Relaxed structures from a DFT study of a Ga dangling bond (backed by three N) near the interface of Al2O3 on Al0.25Ga0.75N(0001)

They can include metastable forms and reference structures, such as a clean host or a free molecule. Learned potentials proposed many of the starting structures, and made any amorphous part.

A periodic cell (Al71Ga56H3N75O79, charge +1), relaxed in r2SCAN:
284
Lattice="11.4785 0 0 -0.4415 11.47 0 -0.3357 -0.4538 23.5157" pbc="T T T"
N 3.489 0.889 0.016
N 5.577 3.18 0.045
N 2.528 4.001 0.121
N 10.948 4.795 0.115
N 7.842 5.497 0.073
N 0.798 10.095 0.064
N 0.352 1.685 0.204
N 8.721 2.401 0.159
N 4.709 6.293 0.207
N 6.918 8.597 0.19
N 6.534 0.168 0.324
N 1.733 7.084 0.279
N 10.038 7.846 0.332
N 3.946 9.334 0.256
N 9.11 10.925 0.336
Al 5.172 1.46 0.729
Ga 2.178 2.181 0.722
Ga 7.348 3.722 0.691
Ga 10.473 3.009 0.753
Ga 4.319 4.467 0.767
Ga 1.219 5.256 0.802
Ga 9.57 6.002 0.81
Ga 6.537 6.766 0.78
Al 3.484 7.577 0.844
Ga 2.562 10.627 0.758
Ga 10.953 11.341 0.809
Al 8.281 0.722 0.887
Ga 0.353 8.356 0.851
Ga 8.664 9.095 0.903
Al 5.662 9.84 0.863
N 5.168 1.395 2.68
N 2.149 2.171 2.703
N 10.51 2.972 2.713
N 7.395 3.727 2.697
N 4.311 4.492 2.73
N 6.519 6.801 2.74
N 3.394 7.562 2.735
N 2.547 10.671 2.724
N 8.236 0.686 2.772
N 1.236 5.306 2.759
N 9.609 6.016 2.768
N 0.39 8.309 2.796
N 8.721 9.095 2.825
N 5.657 9.896 2.755
N 10.943 11.373 2.758
Al 6.499 0.187 3.345
Al 3.438 0.934 3.334
Ga 5.634 3.196 3.318
Ga 2.543 3.978 3.339
Ga 4.748 6.286 3.348
Ga 3.864 9.366 3.344
Ga 0.362 1.7 3.352
Ga 8.732 2.478 3.358
Ga 10.948 4.75 3.377
Ga 7.829 5.505 3.355
Al 1.679 7.047 3.372
Ga 10.066 7.809 3.379
Ga 6.948 8.581 3.404
Ga 0.805 10.117 3.394
Ga 9.159 10.894 3.396
N 6.521 0.182 5.258
N 3.403 0.898 5.258
N 0.312 1.723 5.319
N 8.782 2.476 5.333
N 5.642 3.217 5.285
N 2.541 3.978 5.298
N 10.927 4.708 5.343
N 7.81 5.547 5.316
N 4.793 6.317 5.312
N 1.663 7.038 5.274
N 10.033 7.841 5.337
N 3.837 9.389 5.302
N 0.824 10.129 5.347
N 6.988 8.564 5.363
N 9.168 10.843 5.364
Ga 8.284 0.683 5.929
Ga 5.168 1.435 5.895
Ga 2.098 2.195 5.94
Al 10.509 2.963 5.944
Ga 7.411 3.74 5.911
Ga 4.316 4.511 5.884
Ga 1.222 5.258 5.945
Ga 9.606 6.028 5.915
Al 6.527 6.807 5.906
Ga 3.427 7.582 5.911
Ga 0.346 8.327 5.932
Al 8.733 9.083 5.927
Ga 5.629 9.864 5.907
Al 2.55 10.633 5.923
Ga -0.085 -0.079 5.955
N 4.271 4.498 7.83
N 6.534 6.811 7.799
N 8.756 9.095 7.835
N 2.569 10.609 7.828
N -0.054 -0.05 7.929
N 8.286 0.708 7.941
N 5.155 1.45 7.859
N 2.058 2.23 7.926
N 10.505 2.91 7.865
N 7.439 3.707 7.877
N 1.255 5.229 7.927
N 9.62 6.014 7.863
N 3.434 7.625 7.869
N 0.35 8.317 7.887
N 5.583 9.873 7.868
Al 8.76 2.482 8.434
Ga 5.624 3.245 8.434
Ga 4.758 6.301 8.412
Ga 6.962 8.614 8.441
Ga 6.468 0.183 8.467
Ga 3.387 0.924 8.511
Al 0.337 1.693 8.544
Al 2.574 3.973 8.476
Ga 10.916 4.731 8.502
Ga 7.844 5.535 8.464
Ga 1.683 7.055 8.503
Ga 10.067 7.787 8.508
Al 3.851 9.374 8.472
Ga 0.816 10.091 8.536
Ga 9.22 10.861 8.475
N 4.771 6.281 10.333
N 8.784 2.479 10.368
N 5.603 3.275 10.372
N 2.657 3.983 10.388
N 7.821 5.542 10.416
N 6.942 8.702 10.376
N 3.86 9.419 10.371
N 6.46 0.21 10.506
N 3.37 0.89 10.484
N 0.305 1.683 10.498
N 10.879 4.701 10.477
N 1.697 7.036 10.479
N 10.066 7.763 10.457
N 0.849 10.048 10.503
N 9.214 10.886 10.495
Ga 8.276 0.687 10.696
Ga 7.387 3.743 10.918
Ga 1.242 5.208 10.889
Ga 5.103 1.538 11.045
Al 4.381 4.569 10.989
Ga 6.503 6.863 10.963
Ga 3.497 7.597 10.979
Ga 8.743 9.081 11.021
Al 5.593 9.885 11.005
Ga 2.09 2.238 11.074
Al 10.486 2.944 11.06
Al 2.555 10.598 11.116
Ga -0.031 -0.171 11.206
Ga 9.549 6.01 11.186
Ga 0.345 8.258 11.152
O 7.333 3.331 12.727
O 4.75 4.762 12.75
O 1.176 5 12.715
O 6.611 7.334 12.725
O 5.351 9.898 12.739
O 4.726 2.031 12.85
O 3.885 7.477 12.778
O 9.069 8.945 12.831
O 10.406 2.988 12.871
O 2.591 10.773 12.909
O 1.872 2.436 12.985
O 9.009 6.083 13.015
O 0.24 7.871 13.048
O -0.248 10.72 12.991
Al 5.69 3.382 13.635
Al 8.166 7.624 13.572
Al 8.752 2.874 13.75
Al 0.515 3.585 13.678
Al 5.337 8.279 13.709
Al 3.997 6.032 13.804
Al 0.848 6.373 13.791
Al 4.163 10.713 13.835
Al 3.309 2.17 13.998
Al 10.584 9.171 13.964
Al 1.144 11.151 14.196
O 8.655 1.187 14.364
O -0.351 5.329 14.587
O 2.418 6.165 14.655
O 5.532 0.398 14.793
Al 9.349 5.688 14.817
O 6.976 8.549 14.757
O 4.17 3.527 14.851
O 5.117 6.763 14.917
O 4.252 9.29 14.871
O 3.088 0.692 14.999
O 0.428 0.8 15.028
O 9.617 7.59 14.984
O 6.738 2.894 15.06
O 9.047 3.928 15.075
O 0.751 9.641 15.119
O 9.485 10.186 15.107
Al 10.148 0.45 15.158
Al 7.051 1.058 15.382
O 0.886 3.352 15.399
O 7.533 5.837 15.517
Al 8.018 9.538 15.842
Al 6.521 7.224 16.02
Al 7.502 4.128 16.194
Al -0.099 4.736 16.335
Al 4.509 0.759 16.353
Al 2.362 6.357 16.426
O 7.288 11.029 16.366
Al 0.527 1.922 16.523
O 10.219 1.363 16.644
Al 4.343 3.864 16.597
Al 4.035 9.027 16.565
O 2.519 8.104 16.732
O 9.756 5.684 16.807
Al 0.992 9.115 16.778
O 0.739 6.156 16.859
Al 9.661 7.466 16.917
O 6.159 1.339 16.999
O 7.997 8.163 16.976
O 3.817 2.267 17.146
O 5.931 4.416 17.223
O 5.317 7.941 17.224
O 3.265 5.117 17.294
O 10.807 8.782 17.299
O 3.954 10.664 17.29
O -0.207 3.404 17.542
O 8.481 3.71 17.679
Al 7.163 0.291 17.905
O 1.464 1.291 17.943
Al 9.602 2.384 17.931
O 1.568 9.806 18.364
O 8.493 1.095 18.627
Al 9.082 5.247 18.564
Al 3.312 2.249 18.841
O 9.726 7.107 18.856
Al 5.067 7.582 18.949
Al 10.271 9.21 18.977
Al 1.509 -0.077 19.082
Al 5.897 4.551 19.053
O 5.897 10.714 19.069
O 2.111 3.579 19.207
Al 2.92 5.222 19.247
O 8.671 10.015 19.206
Al 4.077 10.574 19.21
O -0.644 10.921 19.177
Al 0.278 3.352 19.326
O 4.648 5.916 19.303
O 3.74 8.732 19.256
O 1.682 6.563 19.354
O 3.386 0.532 19.457
O 10.553 2.052 19.455
O 4.809 3.188 19.533
O 10.649 4.838 19.493
Al 1.941 8.369 19.527
Al 9.837 0.388 19.566
O 7.528 5.132 19.578
Al -0.183 6.572 19.698
Al 7.096 9.615 19.727
O 6.492 8.017 19.809
O 0.112 8.428 19.953
O 1.574 -0.34 21.014
O 6.709 1.984 21.227
O 0.54 3.512 21.214
O 3.036 5.037 21.173
O 3.976 10.534 21.183
O 9.287 0.528 21.292
O 2.043 8.591 21.346
O 3.404 2.204 21.42
Al 5.229 2.851 21.431
O 5.788 4.677 21.428
Al 3.172 0.377 21.547
O 8.927 3.764 21.472
Al 7.585 5.049 21.516
O 10.809 6.284 21.459
O 7.22 9.685 21.5
O 8.012 6.845 21.61
O 4.814 7.558 21.597
O 10.011 9.198 21.622
Al 0.466 9.523 21.626
Al 10.588 4.458 21.71
Al 8.327 2.036 21.776
Al 2.231 3.552 21.752
Al 6.617 7.995 21.756
Al 4.461 5.812 21.853
Al 3.665 8.926 21.904
Al 9.623 7.459 22.018
Al 8.737 10.396 22.031
H 0.01 1.208 22.697
H 6.231 -0.303 22.813
H 1.361 6.653 22.774

A periodic cell (Al71Ga56H3N75O79, net moment 1 μB), relaxed in r2SCAN:
284
Lattice="11.4785 0 0 -0.4415 11.47 0 -0.3357 -0.4538 23.5157" pbc="T T T"
N 3.488 0.887 0.013
N 5.575 3.179 0.039
N 2.526 4 0.12
N 10.947 4.795 0.11
N 7.842 5.496 0.066
N 0.798 10.093 0.06
N 0.353 1.683 0.197
N 8.72 2.399 0.151
N 4.708 6.291 0.203
N 6.918 8.595 0.184
N 6.533 0.165 0.315
N 1.732 7.083 0.277
N 10.038 7.844 0.325
N 3.945 9.331 0.252
N 9.11 10.923 0.328
Al 5.171 1.459 0.726
Ga 2.178 2.179 0.723
Ga 10.472 3.008 0.749
Ga 7.346 3.721 0.688
Ga 4.319 4.465 0.766
Ga 1.217 5.255 0.803
Ga 9.569 6 0.809
Ga 6.537 6.764 0.78
Al 3.483 7.575 0.844
Ga 2.562 10.625 0.759
Ga 10.953 11.34 0.805
Al 8.28 0.721 0.881
Ga 0.352 8.355 0.851
Ga 8.664 9.093 0.899
Al 5.662 9.838 0.86
N 5.167 1.394 2.672
N 2.149 2.17 2.699
N 10.511 2.971 2.704
N 7.394 3.728 2.687
N 4.311 4.492 2.726
N 6.519 6.801 2.736
N 3.393 7.562 2.732
N 5.657 9.895 2.747
N 2.548 10.671 2.721
N 10.944 11.373 2.749
N 8.236 0.685 2.76
N 1.235 5.306 2.756
N 9.608 6.015 2.763
N 0.39 8.309 2.793
N 8.72 9.093 2.816
Al 6.499 0.186 3.341
Al 3.44 0.934 3.337
Ga 5.634 3.195 3.32
Ga 2.544 3.977 3.342
Ga 3.866 9.367 3.348
Ga 0.361 1.7 3.354
Ga 8.731 2.477 3.354
Ga 10.946 4.748 3.379
Ga 7.828 5.504 3.357
Ga 4.748 6.285 3.351
Al 1.679 7.047 3.374
Ga 10.065 7.809 3.382
Ga 6.948 8.582 3.406
Ga 0.804 10.118 3.397
Ga 9.159 10.894 3.393
N 6.521 0.181 5.243
N 3.405 0.898 5.255
N 0.311 1.724 5.313
N 8.783 2.478 5.314
N 5.644 3.215 5.28
N 2.542 3.978 5.295
N 10.926 4.707 5.34
N 7.81 5.547 5.312
N 4.794 6.317 5.309
N 1.664 7.039 5.273
N 10.033 7.842 5.334
N 3.839 9.39 5.301
N 0.824 10.13 5.344
N 9.17 10.842 5.347
N 6.988 8.565 5.359
Ga 8.284 0.683 5.93
Ga 5.176 1.431 5.906
Ga 2.098 2.193 5.944
Al 10.504 2.96 5.948
Ga 7.415 3.735 5.917
Ga 4.319 4.509 5.888
Ga 1.222 5.257 5.948
Ga 9.605 6.028 5.919
Al 6.529 6.809 5.908
Ga 3.428 7.584 5.915
Ga 0.346 8.329 5.937
Al 8.734 9.09 5.934
Ga 5.633 9.872 5.919
Al 2.55 10.635 5.927
Ga 11.386 -0.08 5.964
N 4.272 4.499 7.829
N 6.536 6.811 7.796
N 8.756 9.105 7.832
N 2.569 10.61 7.828
N -0.059 -0.048 7.925
N 8.288 0.711 7.892
N 5.166 1.446 7.859
N 2.062 2.23 7.923
N 10.501 2.907 7.86
N 7.442 3.702 7.871
N 1.254 5.23 7.924
N 9.621 6.016 7.862
N 3.436 7.628 7.868
N 0.35 8.319 7.886
N 5.589 9.882 7.87
Ga 5.63 3.24 8.439
Ga 4.761 6.303 8.412
Ga 6.965 8.62 8.443
Ga 6.511 0.198 8.519
Ga 3.4 0.925 8.514
Al 0.334 1.692 8.544
Al 8.752 2.452 8.468
Al 2.575 3.973 8.477
Ga 10.91 4.723 8.505
Ga 7.844 5.527 8.465
Ga 1.682 7.057 8.505
Ga 10.06 7.797 8.508
Al 3.86 9.383 8.474
Ga 0.81 10.099 8.538
Ga 9.192 10.892 8.516
N 4.771 6.283 10.332
N 8.783 2.487 10.354
N 5.605 3.276 10.375
N 2.657 3.985 10.387
N 7.818 5.544 10.413
N 6.943 8.698 10.377
N 3.861 9.418 10.372
N 6.467 0.211 10.494
N 3.371 0.895 10.485
N 0.309 1.686 10.493
N 10.885 4.702 10.476
N 1.698 7.035 10.48
N 10.066 7.762 10.456
N 0.856 10.05 10.504
N 9.217 10.888 10.473
Ga 7.405 3.727 10.912
Ga 1.242 5.207 10.888
Ga 5.126 1.522 11.038
Al 10.467 2.936 11.046
Al 4.385 4.567 10.984
Ga 6.507 6.866 10.956
Ga 3.499 7.6 10.976
Ga 8.75 9.106 11.008
Al 5.604 9.906 10.995
Ga 8.292 0.703 11.149
Ga 2.089 2.236 11.065
Ga 0.344 8.261 11.144
Al 2.558 10.603 11.113
Ga -0.053 -0.178 11.192
Ga 9.547 6.009 11.172
O 7.335 3.386 12.746
O 4.739 4.765 12.745
O 1.179 5.001 12.719
O 6.607 7.324 12.726
O 5.351 9.884 12.734
O 3.876 7.47 12.781
O 9.072 8.947 12.828
O 4.735 2.034 12.852
O 10.421 2.995 12.868
O 2.6 10.782 12.912
O 1.876 2.433 12.985
O 9.014 6.091 13.008
O 0.24 7.877 13.049
O -0.238 10.72 12.991
Al 5.693 3.396 13.623
Al 8.166 7.628 13.557
Al 8.766 2.852 13.722
Al 0.524 3.575 13.668
Al 5.332 8.27 13.698
Al 3.986 6.023 13.805
Al 0.841 6.376 13.786
Al 4.177 10.706 13.824
Al 10.582 9.185 13.946
Al 3.319 2.175 13.988
Al 1.148 11.158 14.189
O 8.664 1.223 14.478
O -0.355 5.343 14.595
O 2.406 6.171 14.662
O 5.533 0.387 14.801
O 4.149 3.551 14.842
Al 9.34 5.683 14.797
O 6.972 8.544 14.754
O 5.109 6.756 14.918
O 4.248 9.286 14.866
O 3.085 0.707 15.005
O 0.431 0.803 15.036
O 9.608 7.586 14.986
O 6.695 2.898 15.075
O 9.034 3.925 15.054
O 0.762 9.652 15.124
O 9.486 10.184 15.112
Al 10.154 0.446 15.194
Al 7.044 1.068 15.395
O 0.874 3.354 15.399
O 7.53 5.834 15.519
Al 8.014 9.533 15.836
Al 6.516 7.22 16.011
Al 7.5 4.122 16.179
Al 4.506 0.755 16.346
Al -0.107 4.734 16.331
Al 2.354 6.351 16.43
O 7.277 11.012 16.381
Al 0.539 1.922 16.53
Al 4.348 3.867 16.586
Al 4.032 9.023 16.557
O 10.261 1.317 16.705
O 2.515 8.099 16.741
O 9.75 5.68 16.813
Al 0.994 9.119 16.775
O 0.738 6.138 16.887
Al 9.656 7.464 16.903
O 6.152 1.331 17.012
O 7.994 8.162 16.978
O 3.819 2.27 17.134
O 5.931 4.42 17.225
O 5.314 7.94 17.221
O 3.268 5.116 17.296
O 10.811 8.774 17.296
O 3.949 10.659 17.29
O -0.211 3.402 17.544
O 8.481 3.699 17.67
Al 7.161 0.284 17.91
Al 9.603 2.378 17.936
O 1.489 1.309 17.966
O 1.569 9.808 18.366
O 8.486 1.094 18.636
Al 9.078 5.242 18.555
Al 3.282 2.24 18.816
O 9.726 7.111 18.858
Al 5.065 7.579 18.944
Al 5.891 4.545 19.048
Al 10.271 9.202 18.97
Al 1.512 -0.081 19.09
O 5.896 10.707 19.074
O 2.104 3.584 19.207
Al 2.922 5.218 19.244
O 8.675 10.012 19.207
Al 4.077 10.571 19.207
O -0.641 10.918 19.173
Al 0.274 3.353 19.327
O 4.647 5.915 19.307
O 3.741 8.729 19.26
O 1.685 6.561 19.361
O 3.39 0.53 19.462
O 10.552 2.051 19.465
O 4.792 3.189 19.529
O 10.643 4.836 19.494
Al 1.942 8.366 19.525
Al 9.837 0.384 19.561
O 7.526 5.125 19.573
Al -0.183 6.57 19.69
Al 7.098 9.605 19.721
O 6.492 8.01 19.806
O 0.114 8.427 19.951
O 1.573 -0.341 21.015
O 6.706 1.986 21.219
O 0.538 3.514 21.214
O 3.036 5.034 21.173
O 3.977 10.532 21.185
O 9.285 0.524 21.288
O 2.043 8.589 21.345
O 3.399 2.202 21.425
Al 5.221 2.849 21.42
O 5.787 4.675 21.424
Al 3.173 0.376 21.547
O 8.926 3.762 21.469
Al 7.584 5.045 21.512
O 10.812 6.284 21.455
O 7.221 9.678 21.494
O 8.012 6.842 21.604
O 4.814 7.556 21.596
O 10.012 9.195 21.619
Al 0.466 9.519 21.624
Al 10.586 4.459 21.707
Al 8.325 2.034 21.769
Al 2.23 3.55 21.753
Al 4.46 5.809 21.85
Al 6.617 7.991 21.753
Al 3.665 8.923 21.902
Al 9.624 7.456 22.014
Al 8.737 10.392 22.025
H 0.013 1.207 22.69
H 6.226 -0.305 22.805
H 1.361 6.651 22.771

A periodic cell (Al71Ga56H3N75O79, charge -1), relaxed in r2SCAN:
284
Lattice="11.4785 0 0 -0.4415 11.47 0 -0.3357 -0.4538 23.5157" pbc="T T T"
N 3.49 0.885 0.011
N 5.576 3.177 0.035
N 8.722 2.396 0.143
N 2.527 3.999 0.117
N 10.948 4.794 0.104
N 7.843 5.494 0.062
N 0.799 10.091 0.056
N 0.354 1.682 0.191
N 4.708 6.29 0.199
N 6.919 8.592 0.179
N 3.945 9.328 0.249
N 6.534 0.164 0.308
N 1.733 7.082 0.272
N 10.04 7.842 0.318
N 9.111 10.92 0.323
Al 5.172 1.458 0.725
Ga 2.18 2.178 0.722
Ga 10.473 3.007 0.744
Ga 7.348 3.719 0.684
Ga 4.32 4.464 0.764
Ga 1.217 5.254 0.799
Ga 9.57 5.999 0.805
Ga 6.538 6.762 0.778
Al 3.485 7.574 0.843
Ga 0.352 8.354 0.849
Ga 2.563 10.624 0.758
Ga 10.954 11.339 0.803
Al 8.281 0.719 0.876
Ga 8.665 9.09 0.897
Al 5.663 9.836 0.856
N 5.169 1.396 2.666
N 2.152 2.172 2.695
N 10.513 2.974 2.696
N 7.395 3.73 2.68
N 4.313 4.495 2.721
N 6.52 6.804 2.731
N 3.395 7.565 2.729
N 5.658 9.898 2.741
N 2.55 10.673 2.718
N 10.946 11.375 2.743
N 8.237 0.687 2.752
N 1.237 5.31 2.751
N 9.61 6.019 2.757
N 0.391 8.312 2.788
N 8.722 9.095 2.81
Al 6.501 0.189 3.341
Al 3.443 0.937 3.338
Ga 5.636 3.197 3.319
Ga 2.546 3.981 3.342
Ga 0.363 1.702 3.353
Ga 8.732 2.479 3.352
Ga 10.948 4.751 3.377
Ga 7.83 5.507 3.356
Ga 4.75 6.288 3.352
Al 1.68 7.051 3.374
Ga 10.066 7.813 3.384
Ga 6.949 8.586 3.408
Ga 3.869 9.37 3.351
Ga 0.806 10.122 3.399
Ga 9.16 10.897 3.394
N 6.524 0.189 5.237
N 3.409 0.905 5.252
N 0.314 1.73 5.306
N 8.785 2.485 5.304
N 5.644 3.22 5.271
N 2.544 3.985 5.291
N 10.928 4.716 5.332
N 7.812 5.556 5.304
N 4.796 6.324 5.305
N 1.666 7.047 5.269
N 10.035 7.851 5.331
N 3.843 9.399 5.299
N 0.827 10.138 5.342
N 9.172 10.849 5.34
N 6.99 8.574 5.354
Ga 8.286 0.691 5.94
Ga 5.182 1.436 5.915
Ga 2.101 2.199 5.947
Al 10.506 2.967 5.946
Ga 7.415 3.742 5.914
Ga 4.322 4.514 5.891
Ga 9.607 6.036 5.922
Al 6.532 6.818 5.909
Ga 3.431 7.593 5.919
Ga 0.348 8.338 5.942
Al 8.736 9.101 5.94
Ga 5.637 9.884 5.93
Al 2.553 10.643 5.932
Ga 11.386 -0.072 5.971
Ga 1.224 5.265 5.95
N 10.509 2.918 7.845
N 4.274 4.51 7.827
N 6.538 6.823 7.791
N 8.757 9.12 7.83
N 2.573 10.621 7.829
N -0.058 -0.037 7.922
N 8.292 0.727 7.885
N 5.174 1.455 7.859
N 2.067 2.24 7.919
N 7.438 3.715 7.854
N 1.258 5.242 7.919
N 9.624 6.028 7.859
N 3.438 7.642 7.867
N 0.353 8.332 7.887
N 5.595 9.898 7.873
Ga 5.636 3.248 8.445
Ga 4.764 6.314 8.413
Ga 6.97 8.635 8.448
Ga 3.409 0.937 8.522
Al 0.335 1.703 8.543
Al 8.753 2.469 8.48
Al 2.577 3.983 8.476
Ga 10.911 4.729 8.507
Ga 7.844 5.533 8.464
Ga 1.684 7.069 8.509
Ga 10.058 7.814 8.512
Al 3.868 9.398 8.483
Ga 0.81 10.115 8.547
Ga 6.53 0.218 8.564
Ga 9.186 10.915 8.55
N 8.793 2.556 10.325
N 4.771 6.296 10.329
N 5.605 3.289 10.376
N 2.657 3.997 10.382
N 7.814 5.565 10.402
N 6.946 8.709 10.38
N 3.865 9.428 10.379
N 6.471 0.225 10.511
N 3.373 0.91 10.489
N 0.313 1.7 10.484
N 10.902 4.721 10.471
N 1.702 7.049 10.481
N 10.069 7.774 10.456
N 0.864 10.064 10.51
N 9.222 10.902 10.478
Ga 7.415 3.735 10.917
Ga 1.247 5.22 10.891
Ga 6.512 6.879 10.949
Ga 5.146 1.524 11.045
Al 10.459 2.947 11.035
Al 4.385 4.577 10.976
Ga 3.504 7.612 10.98
Ga 8.755 9.138 11.007
Al 5.618 9.933 10.996
Ga 2.086 2.246 11.061
Ga 0.345 8.276 11.141
Al 2.564 10.619 11.117
Ga -0.069 -0.166 11.191
Ga 9.548 6.015 11.151
Ga 8.326 0.764 11.449
O 4.715 4.772 12.734
O 1.195 5.012 12.725
O 6.609 7.312 12.727
O 5.357 9.859 12.736
O 7.316 3.47 12.765
O 3.866 7.46 12.788
O 9.073 8.95 12.832
O 4.732 2.046 12.863
O 10.449 3.013 12.857
O 2.613 10.796 12.923
O 1.874 2.439 12.983
O 9.026 6.101 12.986
O -0.223 10.716 12.994
O 0.239 7.886 13.053
Al 8.172 7.623 13.55
Al 8.762 2.75 13.642
Al 5.687 3.418 13.612
Al 0.525 3.579 13.664
Al 5.331 8.245 13.692
Al 3.962 6.007 13.812
Al 0.83 6.382 13.785
Al 4.193 10.683 13.815
Al 10.579 9.198 13.932
Al 3.315 2.192 13.988
Al 1.148 11.174 14.193
O -0.358 5.334 14.595
O 8.662 1.247 14.654
O 2.387 6.185 14.678
O 5.511 0.368 14.818
O 4.107 3.598 14.834
Al 9.325 5.641 14.752
O 6.968 8.523 14.757
O 5.1 6.734 14.92
O 4.244 9.266 14.865
O 3.056 0.743 15.027
O 0.416 0.805 15.043
O 9.001 3.886 14.985
O 9.602 7.561 14.982
O 6.62 2.885 15.091
O 0.778 9.669 15.136
O 9.483 10.166 15.133
Al 10.149 0.427 15.255
Al 7.016 1.066 15.419
O 0.87 3.349 15.404
O 7.528 5.813 15.504
Al 8.002 9.511 15.842
Al 6.514 7.193 16.003
Al 7.504 4.093 16.138
Al 4.485 0.747 16.345
Al -0.115 4.719 16.327
Al 2.338 6.343 16.442
O 7.241 10.964 16.41
Al 0.553 1.911 16.538
Al 4.352 3.874 16.573
Al 4.03 9.01 16.553
O 10.318 1.237 16.796
O 9.742 5.648 16.806
O 2.509 8.09 16.759
Al 0.997 9.122 16.778
O 0.728 6.114 16.912
Al 9.658 7.438 16.878
O 6.132 1.311 17.034
O 7.994 8.132 16.979
O 3.82 2.279 17.128
O 5.933 4.424 17.22
O 5.312 7.927 17.219
O 3.268 5.116 17.305
O 10.817 8.751 17.29
O 3.934 10.646 17.292
O -0.217 3.385 17.544
O 8.479 3.671 17.647
Al 7.15 0.264 17.919
Al 9.602 2.356 17.938
O 1.511 1.315 17.99
O 1.569 9.805 18.374
Al 9.075 5.219 18.536
O 8.473 1.083 18.646
Al 3.267 2.231 18.803
O 9.728 7.093 18.849
Al 5.065 7.569 18.939
Al 5.891 4.534 19.034
Al 10.271 9.183 18.957
Al 1.512 -0.088 19.101
O 5.889 10.688 19.087
O 2.099 3.581 19.211
Al 2.925 5.21 19.241
O 8.676 9.997 19.2
Al 4.072 10.56 19.204
O -0.639 10.902 19.178
Al 0.27 3.34 19.326
O 4.651 5.907 19.314
O 3.74 8.717 19.267
O 1.688 6.551 19.366
O 3.397 0.524 19.469
O 10.544 2.043 19.479
O 4.787 3.186 19.529
O 10.637 4.82 19.494
Al 1.941 8.355 19.523
Al 9.836 0.37 19.552
O 7.528 5.104 19.566
Al -0.184 6.555 19.676
Al 7.101 9.588 19.714
O 6.492 7.994 19.804
O 0.112 8.414 19.946
O 1.574 -0.344 21.018
O 6.704 1.98 21.217
O 0.538 3.504 21.215
O 3.037 5.029 21.174
O 3.975 10.524 21.188
O 9.282 0.512 21.282
O 2.039 8.584 21.343
O 3.399 2.198 21.428
Al 5.22 2.847 21.413
O 5.789 4.669 21.426
O 10.813 6.276 21.447
Al 3.178 0.373 21.545
O 8.925 3.754 21.467
Al 7.585 5.037 21.505
O 7.226 9.666 21.487
O 8.014 6.834 21.597
O 4.815 7.552 21.596
O 10.014 9.188 21.616
Al 0.464 9.513 21.621
Al 2.23 3.546 21.75
Al 10.585 4.453 21.698
Al 8.325 2.025 21.762
Al 4.463 5.804 21.846
Al 6.618 7.982 21.751
Al 3.663 8.916 21.9
Al 9.626 7.448 22.007
Al 8.738 10.384 22.021
H 0.016 1.206 22.685
H 6.225 -0.307 22.798
H 1.363 6.651 22.767
